Relaxed structures: Fm-3m TiN(100) on Fm-3m Al(100)

8 cells of TiN(100) on 9 of Al(100), with [010] along [011]; the film is strained by −0.3% and −0.3% in the plane and +0.3% along its normal. The learned potential PET-MAD placed the film on the substrate, for up to three pairs of terminations. DFT then relaxed up to 6 Å on each side of the interface, with the rest of the substrate held and the rest of the film rigid, and the same atoms of each slab alone.

The interface (54 Al, 48 N and 48 Ti atoms), relaxed in r2SCAN+rVV10:
150
Lattice="8.4381 0 0 0 8.4381 0 0 0 38.4" pbc="T T F"
Al 1.404 1.403 7.508
Al 4.217 1.403 7.508
Al 7.029 1.403 7.508
Al 1.404 4.216 7.508
Al 4.217 4.216 7.508
Al 7.029 4.216 7.508
Al 1.404 7.028 7.508
Al 4.217 7.028 7.508
Al 7.029 7.028 7.508
Al 2.81 2.811 9.537
Al 5.623 2.811 9.537
Al 8.435 2.811 9.537
Al 2.81 5.624 9.537
Al 5.623 5.624 9.537
Al 8.435 5.624 9.537
Al 2.81 8.436 9.537
Al 5.623 8.436 9.537
Al 8.435 8.436 9.537
Al 1.406 1.406 11.551
Al 4.219 1.406 11.551
Al 7.031 1.406 11.551
Al 1.406 4.219 11.551
Al 4.219 4.219 11.551
Al 7.031 4.219 11.551
Al 1.406 7.032 11.551
Al 4.219 7.032 11.551
Al 7.031 7.032 11.551
Al 0.002 0.007 13.562
Al 2.815 0.003 13.562
Al 5.613 0.013 13.587
Al 2.825 2.801 13.587
Al 5.623 2.811 13.562
Al 8.437 2.807 13.562
Al 0 5.626 13.559
Al 2.819 5.628 13.562
Al 5.619 5.625 13.562
Al 1.42 1.417 15.514
Al 7.02 1.399 15.514
Al 1.434 4.193 15.493
Al 4.211 4.208 15.514
Al 7.058 4.246 15.467
Al 1.382 7.008 15.467
Al 4.228 7.046 15.515
Al 7.005 7.06 15.493
Al 4.22 1.408 15.579
Al 0.152 2.824 17.449
Al 5.701 2.89 17.363
Al 2.805 5.478 17.448
Al 0.001 5.628 17.434
Al 5.635 5.779 17.45
Al 2.739 8.367 17.364
Al 8.289 8.431 17.448
Al 5.443 0.188 18.055
Al 2.999 2.633 18.055
N 5.285 0.349 20.066
N 3.159 2.475 20.066
Ti 3.115 0.305 20.182
Ti 7.446 0.329 20.211
N 1.061 0.36 20.201
Ti 0.998 2.495 20.212
Ti 5.329 2.519 20.182
N 7.383 2.464 20.201
N 1.059 4.575 20.232
Ti 3.139 4.636 20.211
N 5.274 4.573 20.201
Ti 7.412 4.603 20.158
Ti 5.305 6.627 20.212
Ti 1.032 6.66 20.158
N 3.171 6.689 20.201
N 7.385 6.688 20.232
Ti 5.272 0.362 22.243
Ti 3.172 2.462 22.243
Ti 1.065 0.358 22.305
N 3.17 0.36 22.257
N 7.386 0.355 22.272
N 1.058 2.47 22.272
N 5.274 2.465 22.257
Ti 7.379 2.467 22.305
Ti 1.057 4.577 22.316
N 3.165 4.576 22.272
Ti 5.277 4.569 22.305
N 7.388 4.578 22.254
N 1.057 6.685 22.254
Ti 3.168 6.694 22.305
N 5.28 6.686 22.272
Ti 7.387 6.685 22.316
N 1.06 0.359 24.438
Ti 3.162 0.352 24.382
N 5.276 0.359 24.412
Ti 7.393 0.354 24.393
Ti 1.052 2.47 24.393
N 3.169 2.466 24.412
Ti 5.283 2.472 24.382
N 7.385 2.466 24.438
N 1.059 4.575 24.441
Ti 3.164 4.583 24.393
N 5.275 4.574 24.438
Ti 7.39 4.58 24.404
Ti 1.055 6.683 24.404
N 3.169 6.688 24.438
Ti 5.281 6.68 24.393
N 7.386 6.687 24.441
Ti 1.058 0.358 26.548
N 3.169 0.358 26.518
Ti 5.277 0.358 26.548
N 7.388 0.358 26.518
N 1.06 2.467 26.518
Ti 3.167 2.468 26.548
N 5.279 2.467 26.518
Ti 7.386 2.468 26.548
Ti 1.058 4.577 26.548
N 3.169 4.577 26.518
Ti 5.277 4.577 26.548
N 7.388 4.577 26.518
N 1.06 6.686 26.518
Ti 3.167 6.687 26.548
N 5.279 6.686 26.518
Ti 7.386 6.687 26.548
Ti 3.167 0.356 28.631
Ti 7.386 0.356 28.631
Ti 1.058 2.466 28.631
Ti 5.277 2.466 28.631
Ti 3.167 4.575 28.631
Ti 7.386 4.575 28.631
Ti 1.058 6.685 28.631
Ti 5.277 6.685 28.631
N 1.06 0.356 28.651
N 5.279 0.356 28.651
N 3.169 2.466 28.651
N 7.388 2.466 28.651
N 1.06 4.575 28.651
N 5.279 4.575 28.651
N 3.169 6.685 28.651
N 7.388 6.685 28.651
Ti 1.06 0.356 30.635
Ti 5.279 0.356 30.635
Ti 3.17 2.465 30.635
Ti 7.389 2.465 30.635
Ti 1.06 4.575 30.635
Ti 5.279 4.575 30.635
Ti 3.17 6.684 30.635
Ti 7.389 6.684 30.635
N 3.17 0.358 30.82
N 7.389 0.358 30.82
N 1.061 2.468 30.82
N 5.28 2.468 30.82
N 3.17 4.577 30.82
N 7.389 4.577 30.82
N 1.061 6.687 30.82
N 5.28 6.687 30.82

The strained slab of Fm-3m TiN(100) alone (48 N and 48 Ti atoms), relaxed in r2SCAN+rVV10:
96
Lattice="8.4381 0 0 0 8.4381 0 0 0 24" pbc="T T F"
N 1.06 0.362 6.666
N 5.279 0.362 6.666
N 3.17 2.471 6.666
N 7.389 2.471 6.666
N 1.06 4.581 6.666
N 5.279 4.581 6.666
N 3.17 6.691 6.666
N 7.389 6.69 6.666
Ti 3.17 0.362 6.832
Ti 7.389 0.362 6.831
Ti 1.06 2.471 6.831
Ti 5.279 2.471 6.831
Ti 3.17 4.581 6.831
Ti 7.389 4.581 6.832
Ti 1.06 6.69 6.831
Ti 5.279 6.69 6.831
N 3.17 0.362 8.807
N 7.389 0.362 8.807
N 1.06 2.471 8.807
N 5.279 2.472 8.807
N 3.17 4.581 8.807
N 7.389 4.581 8.807
N 1.06 6.691 8.807
N 5.279 6.691 8.807
Ti 1.059 0.362 8.868
Ti 5.28 0.362 8.868
Ti 3.17 2.473 8.868
Ti 7.389 2.47 8.868
Ti 1.061 4.581 8.868
Ti 5.278 4.581 8.868
Ti 3.17 6.69 8.868
Ti 7.389 6.692 8.868
Ti 3.17 0.362 10.921
Ti 7.389 0.362 10.92
Ti 1.06 2.472 10.92
Ti 5.279 2.472 10.92
Ti 3.17 4.581 10.92
Ti 7.389 4.581 10.921
Ti 1.06 6.691 10.921
Ti 5.28 6.691 10.92
N 1.061 0.362 10.975
N 5.279 0.362 10.975
N 3.17 2.471 10.975
N 7.389 2.472 10.975
N 1.06 4.581 10.975
N 5.28 4.581 10.975
N 3.17 6.691 10.975
N 7.389 6.69 10.975
N 3.171 0.361 13.046
N 7.39 0.361 13.046
N 1.061 2.471 13.046
N 5.28 2.471 13.046
N 3.171 4.581 13.046
N 7.39 4.581 13.046
N 1.061 6.69 13.046
N 5.28 6.69 13.046
Ti 1.06 0.362 13.076
Ti 5.279 0.362 13.076
Ti 3.169 2.472 13.076
Ti 7.388 2.472 13.076
Ti 1.06 4.581 13.076
Ti 5.279 4.581 13.076
Ti 3.169 6.691 13.076
Ti 7.388 6.691 13.076
N 1.061 0.36 15.178
Ti 3.169 0.36 15.158
N 5.28 0.36 15.178
Ti 7.388 0.36 15.158
Ti 1.06 2.47 15.158
N 3.171 2.47 15.178
Ti 5.279 2.47 15.158
N 7.39 2.47 15.178
N 1.061 4.579 15.178
Ti 3.169 4.579 15.158
N 5.28 4.579 15.178
Ti 7.388 4.579 15.158
Ti 1.06 6.689 15.158
N 3.171 6.689 15.178
Ti 5.279 6.689 15.158
N 7.39 6.689 15.178
Ti 1.062 0.36 17.162
Ti 5.281 0.36 17.162
Ti 3.171 2.469 17.162
Ti 7.39 2.469 17.162
Ti 1.062 4.579 17.162
Ti 5.281 4.579 17.162
Ti 3.171 6.688 17.162
Ti 7.39 6.688 17.162
N 3.172 0.362 17.348
N 7.391 0.362 17.348
N 1.063 2.472 17.348
N 5.282 2.472 17.348
N 3.172 4.581 17.348
N 7.391 4.581 17.348
N 1.063 6.691 17.348
N 5.282 6.691 17.348
